Relaxed structures from a DFT study of interstitial H in Al2O3 (R-3c)

They can include metastable forms and reference structures, such as a clean host or a free molecule. Learned potentials proposed many of the starting structures, and made any amorphous part.

A periodic cell (Al76HO114, charge +1), relaxed in r2SCAN:
191
Lattice="4.7594 10.9914 -4.332 7.1392 -9.6175 -4.332 -11.8986 -1.3739 -4.332" pbc="T T T"
O -0.73 -1.486 -11.914
O 1.649 0.111 -11.919
O -0.923 1.371 -11.911
Al 0.002 -0.004 -11.076
Al 0.002 -2.75 -10.587
Al -2.383 1.37 -10.589
Al 2.385 1.374 -10.594
O 0.73 1.26 -9.756
O 3.115 2.863 -9.756
O 0.927 4.125 -9.759
O -1.648 -5.384 -9.747
O -3.837 -4.122 -9.746
O 0.926 -4.125 -9.746
O -1.648 -2.86 -9.745
O 3.109 -2.861 -9.742
O -4.031 -1.263 -9.749
O 0.729 -1.263 -9.746
O 5.488 -1.262 -9.746
O -1.458 0.001 -9.741
O 3.301 0.001 -9.749
O -4.026 1.264 -9.737
O 5.485 1.262 -9.747
O -1.652 2.857 -9.75
O -3.833 4.115 -9.734
O -1.649 5.382 -9.744
Al 0.004 2.75 -8.964
Al -4.758 -5.49 -8.902
Al -0.001 -5.498 -8.905
Al -2.381 -1.381 -8.912
Al 2.382 -1.37 -8.908
Al 7.137 -1.375 -8.901
Al -4.76 2.745 -8.904
Al 4.762 2.748 -8.907
Al -2.382 6.87 -8.908
Al -4.763 -8.242 -8.404
Al -2.379 -4.123 -8.421
Al 2.356 -4.109 -8.417
Al -4.77 -0.007 -8.431
Al 0.004 -0.004 -8.428
Al 4.763 -0.003 -8.424
Al 9.516 -0.004 -8.413
Al -2.372 4.124 -8.421
Al 2.398 4.132 -8.439
Al -4.759 8.242 -8.423
O -0.923 -9.618 -7.585
O -3.109 -8.356 -7.584
O -5.491 -6.758 -7.578
O -0.728 -6.755 -7.584
O -3.302 -5.494 -7.583
O 1.457 -5.494 -7.579
O -5.491 -4.233 -7.579
O -0.729 -4.23 -7.58
O 4.016 -4.224 -7.565
O -3.11 -2.64 -7.578
O 1.644 -2.63 -7.578
O 6.409 -2.638 -7.578
O -5.686 -1.375 -7.582
O -0.926 -1.366 -7.573
O 3.835 -1.372 -7.579
O 8.598 -1.378 -7.578
O -3.119 -0.131 -7.587
O 1.651 -0.109 -7.583
O 6.41 -0.114 -7.58
O -5.471 1.485 -7.572
O -0.726 1.496 -7.578
O 4.04 1.484 -7.583
O 8.79 1.485 -7.58
O 1.49 2.737 -7.617
O 6.221 2.748 -7.58
O -5.472 4.004 -7.576
O -0.707 4.014 -7.592
O 4.037 4.012 -7.582
O 8.789 4.01 -7.58
O -7.864 5.605 -7.578
O -3.103 5.604 -7.576
O 1.655 5.605 -7.584
O -5.68 6.869 -7.579
O -0.923 6.87 -7.58
O -3.112 8.13 -7.581
O -3.255 2.744 -7.533
Al -2.383 1.31 -6.779
Al -7.142 -6.869 -6.739
Al -2.378 -6.867 -6.749
Al 2.368 -6.869 -6.733
Al -4.765 -2.749 -6.742
Al -0.004 -2.746 -6.738
Al 4.76 -2.736 -6.729
Al 9.522 -2.748 -6.738
Al -7.135 1.374 -6.742
Al 2.407 1.358 -6.746
Al 7.138 1.371 -6.742
Al -4.755 5.5 -6.74
Al 0.005 5.513 -6.741
Al 4.762 5.498 -6.738
Al -2.387 9.615 -6.741
Al 0.11 2.781 -6.383
Al -4.76 -5.49 -6.258
Al -0.001 -5.491 -6.255
Al -7.146 -1.378 -6.261
Al -2.386 -1.391 -6.257
Al 2.377 -1.377 -6.256
Al 7.14 -1.375 -6.254
Al -9.512 2.752 -6.255
Al 4.764 2.752 -6.257
Al -2.381 6.877 -6.258
Al 2.385 6.863 -6.255
Al 2.368 -9.629 -6.242
Al 4.756 -5.494 -6.224
Al -4.752 2.751 -6.248
Al 7.141 6.869 -6.25
O 3.11 -8.135 -5.42
O 0.923 -6.869 -5.416
O 5.68 -6.868 -5.409
O -1.649 -5.602 -5.417
O 3.106 -5.608 -5.411
O 7.871 -5.606 -5.409
O -8.791 -4.011 -5.414
O -4.031 -4.008 -5.413
O 0.727 -4.006 -5.413
O 5.487 -4.009 -5.409
O -6.22 -2.748 -5.417
O -1.46 -2.741 -5.408
O 3.299 -2.746 -5.411
O -8.797 -1.484 -5.422
O -4.034 -1.482 -5.414
O 0.724 -1.479 -5.416
O 5.486 -1.484 -5.413
O -6.417 0.111 -5.422
O -1.666 0.14 -5.414
O 3.1 0.113 -5.415
O -8.598 1.375 -5.416
O -3.809 1.379 -5.398
O 0.908 1.394 -5.431
O 5.68 1.376 -5.414
O -6.403 2.635 -5.413
O 3.108 2.637 -5.42
O -4.017 4.232 -5.406
O 0.744 4.234 -5.431
O 5.492 4.232 -5.41
O -1.457 5.505 -5.409
O 3.308 5.496 -5.414
O 0.731 6.757 -5.413
O 5.493 6.756 -5.409
O 3.111 8.354 -5.414
O 0.921 9.612 -5.405
O -1.519 2.72 -5.345
Al 4.756 -8.246 -4.569
Al -2.381 -4.12 -4.571
Al 2.375 -4.118 -4.568
Al -9.52 -0.001 -4.578
Al -4.797 -0.022 -4.574
Al 0.001 -0.001 -4.587
Al 4.755 0.001 -4.575
H -0.929 2.459 -4.587
Al 2.389 4.126 -4.574
Al 4.761 8.239 -4.57
Al -2.415 4.214 -4.518
Al 2.379 -6.868 -4.085
Al -4.762 -2.753 -4.09
Al -0.002 -2.744 -4.087
Al 4.755 -2.747 -4.084
Al -7.145 1.377 -4.09
Al 2.379 1.384 -4.091
Al 0.012 5.505 -4.089
Al 4.767 5.496 -4.087
Al -2.493 1.294 -4.022
O -5.502 -1.27 -3.251
O 4.023 -1.259 -3.251
O -0.74 -1.239 -3.253
O 1.436 0.015 -3.253
O -5.486 1.258 -3.255
O -0.766 1.328 -3.305
O 4.028 1.266 -3.253
O -3.109 2.856 -3.256
O 1.652 -5.382 -3.245
O -0.921 -4.117 -3.245
O 3.834 -4.121 -3.244
O -3.111 -2.865 -3.245
O 1.646 -2.854 -3.248
O -3.334 -0.047 -3.225
O 1.642 2.863 -3.249
O -0.922 4.131 -3.241
O 3.842 4.121 -3.249
O 1.655 5.383 -3.25
Al -2.381 -1.398 -2.387
Al 2.375 -1.372 -2.41
Al 0.012 2.767 -2.362
Al 0.004 -0.012 -1.916
O 0.92 -1.378 -1.085
O -1.651 -0.103 -1.095
O 0.718 1.484 -1.092

A periodic cell (Al76HO114, charge -1), relaxed in r2SCAN:
191
Lattice="4.7594 10.9914 -4.332 7.1392 -9.6175 -4.332 -11.8986 -1.3739 -4.332" pbc="T T T"
O -0.732 -1.484 -11.915
O 1.643 0.112 -11.915
O -0.925 1.374 -11.914
Al -0.003 0.002 -11.073
Al 0.001 -2.744 -10.588
Al -2.387 1.368 -10.58
Al 2.381 1.371 -10.586
O -1.649 -2.858 -9.75
O 3.113 -2.85 -9.75
O -1.435 -0.005 -9.764
O 5.494 1.262 -9.76
O -3.84 4.122 -9.75
O -1.653 -5.377 -9.746
O -3.841 -4.123 -9.746
O 0.921 -4.114 -9.742
O -4.031 -1.276 -9.726
O 0.739 -1.264 -9.749
O 5.491 -1.262 -9.744
O 3.304 -0.001 -9.745
O -4.02 1.269 -9.726
O 0.736 1.262 -9.745
O -1.649 2.856 -9.746
O 3.111 2.857 -9.744
O 0.923 4.109 -9.747
O -1.657 5.379 -9.746
Al -4.766 -5.495 -8.903
Al 0 -5.496 -8.904
Al -2.38 -1.365 -8.923
Al 2.387 -1.37 -8.905
Al 7.143 -1.361 -8.903
Al -4.768 2.744 -8.923
Al 0.002 2.742 -8.903
Al 4.769 2.737 -8.903
Al -2.381 6.87 -8.904
Al -4.768 -8.248 -8.423
Al -2.381 -4.122 -8.423
Al 2.385 -4.123 -8.424
Al 0.004 -0.008 -8.422
Al 4.773 0.003 -8.424
Al 9.508 0.01 -8.424
Al -2.38 4.121 -8.423
Al 2.386 4.117 -8.423
Al -4.763 8.249 -8.424
Al -4.76 0 -8.143
O -0.946 -9.613 -7.564
O -3.12 -8.354 -7.578
O -5.494 -6.768 -7.577
O -0.732 -6.76 -7.577
O -3.302 -5.504 -7.585
O 1.46 -5.495 -7.582
O -5.495 -4.257 -7.58
O -0.728 -4.241 -7.581
O 4.034 -4.227 -7.583
O -3.104 -2.643 -7.58
O 1.662 -2.641 -7.58
O 6.412 -2.635 -7.582
O -5.75 -1.504 -7.631
O -0.884 -1.402 -7.584
O 3.84 -1.373 -7.583
O 8.598 -1.371 -7.584
O -2.963 -0.105 -7.631
O 1.655 -0.113 -7.58
O 6.413 -0.107 -7.567
O -0.706 1.492 -7.58
O 4.032 1.482 -7.584
O 8.784 1.485 -7.567
O -5.568 1.609 -7.631
O 1.468 2.748 -7.577
O 6.219 2.742 -7.567
O -3.299 2.755 -7.58
O -0.723 4.014 -7.585
O 4.031 4.007 -7.582
O 8.786 4.01 -7.584
O -5.484 4.057 -7.584
O -7.87 5.612 -7.58
O -3.104 5.612 -7.581
O 1.654 5.597 -7.578
O -5.684 6.882 -7.58
O -0.92 6.868 -7.577
O -3.111 8.134 -7.582
Al -7.147 -6.875 -6.74
Al -2.382 -6.875 -6.74
Al 2.381 -6.879 -6.747
Al -4.757 -2.784 -6.726
Al 0.016 -2.764 -6.74
Al 4.762 -2.748 -6.741
Al 9.517 -2.739 -6.74
Al -7.173 1.389 -6.726
Al -2.351 1.395 -6.726
Al 2.387 1.37 -6.74
Al -4.755 5.518 -6.74
Al 0.004 5.497 -6.74
Al 4.758 5.492 -6.741
Al -2.374 9.623 -6.747
Al 7.139 1.374 -6.647
H -4.76 0 -6.498
Al 2.379 -9.618 -6.348
Al -4.765 -5.519 -6.255
Al 0 -5.505 -6.256
Al 4.756 -5.497 -6.254
Al -7.169 -1.395 -6.269
Al -2.347 -1.389 -6.269
Al 2.383 -1.378 -6.256
Al -9.537 2.763 -6.255
Al -4.764 2.784 -6.269
Al 0.021 2.755 -6.255
Al -2.373 6.875 -6.256
Al 2.38 6.873 -6.254
Al 7.134 6.868 -6.256
Al 7.137 -1.365 -6.248
Al 4.767 2.745 -6.248
O 3.105 -8.137 -5.428
O 0.92 -6.873 -5.412
O 5.678 -6.871 -5.412
O -1.65 -5.612 -5.415
O 3.106 -5.61 -5.413
O 7.856 -5.603 -5.415
O -4.036 -4.058 -5.411
O -8.797 -4.015 -5.41
O 0.734 -4.02 -5.418
O 5.484 -4.017 -5.413
O -6.221 -2.755 -5.415
O -1.441 -2.765 -5.415
O 3.295 -2.757 -5.417
O -3.952 -1.609 -5.364
O -8.814 -1.492 -5.415
O 0.735 -1.489 -5.41
O 5.472 -1.504 -5.432
O -6.557 0.105 -5.364
O -1.644 0.112 -5.415
O 3.108 0.109 -5.418
O -8.636 1.401 -5.411
O 0.929 1.371 -5.414
O 5.669 1.38 -5.394
O -3.771 1.504 -5.364
O -6.416 2.642 -5.415
O 3.109 2.639 -5.414
O -1.608 2.655 -5.411
O 0.738 4.241 -5.415
O -4.025 4.256 -5.415
O 5.48 4.255 -5.432
O -1.455 5.499 -5.415
O 3.298 5.502 -5.413
O 0.729 6.761 -5.412
O 5.484 6.768 -5.417
O 3.107 8.357 -5.413
O 0.918 9.622 -5.428
Al -4.76 0 -4.852
Al 4.745 -8.247 -4.571
Al -2.385 -4.13 -4.573
Al 2.379 -4.131 -4.573
Al -9.524 0.007 -4.573
Al -0.001 -0.001 -4.572
Al 4.766 -0.005 -4.591
Al -2.372 4.121 -4.573
Al 2.383 4.127 -4.571
Al 4.751 8.248 -4.573
Al 2.375 -6.884 -4.092
Al -0.004 -2.753 -4.092
Al -4.752 -2.744 -4.073
Al 4.75 -2.748 -4.09
Al -7.14 1.365 -4.073
Al -2.388 1.379 -4.073
Al 2.379 1.374 -4.091
Al 0 5.504 -4.091
Al 4.763 5.503 -4.09
O 1.65 -5.388 -3.251
O -0.919 -4.129 -3.251
O -5.501 -1.269 -3.269
O 3.987 -1.282 -3.252
O -3.291 -0.007 -3.269
O -5.489 1.275 -3.269
O 1.643 2.863 -3.253
O 3.833 -4.125 -3.248
O -3.101 -2.882 -3.232
O 1.64 -2.868 -3.248
O -0.731 -1.266 -3.25
O 1.45 0.002 -3.249
O -0.73 1.265 -3.245
O 4.022 1.261 -3.248
O -3.094 2.877 -3.232
O -0.916 4.13 -3.246
O 3.819 4.138 -3.248
O 1.644 5.393 -3.245
Al -2.389 -1.371 -2.415
Al 2.357 -1.381 -2.408
Al -0.004 2.751 -2.408
Al -0.009 0.003 -1.924
O 0.91 -1.375 -1.086
O -1.654 -0.109 -1.08
O 0.724 1.487 -1.083
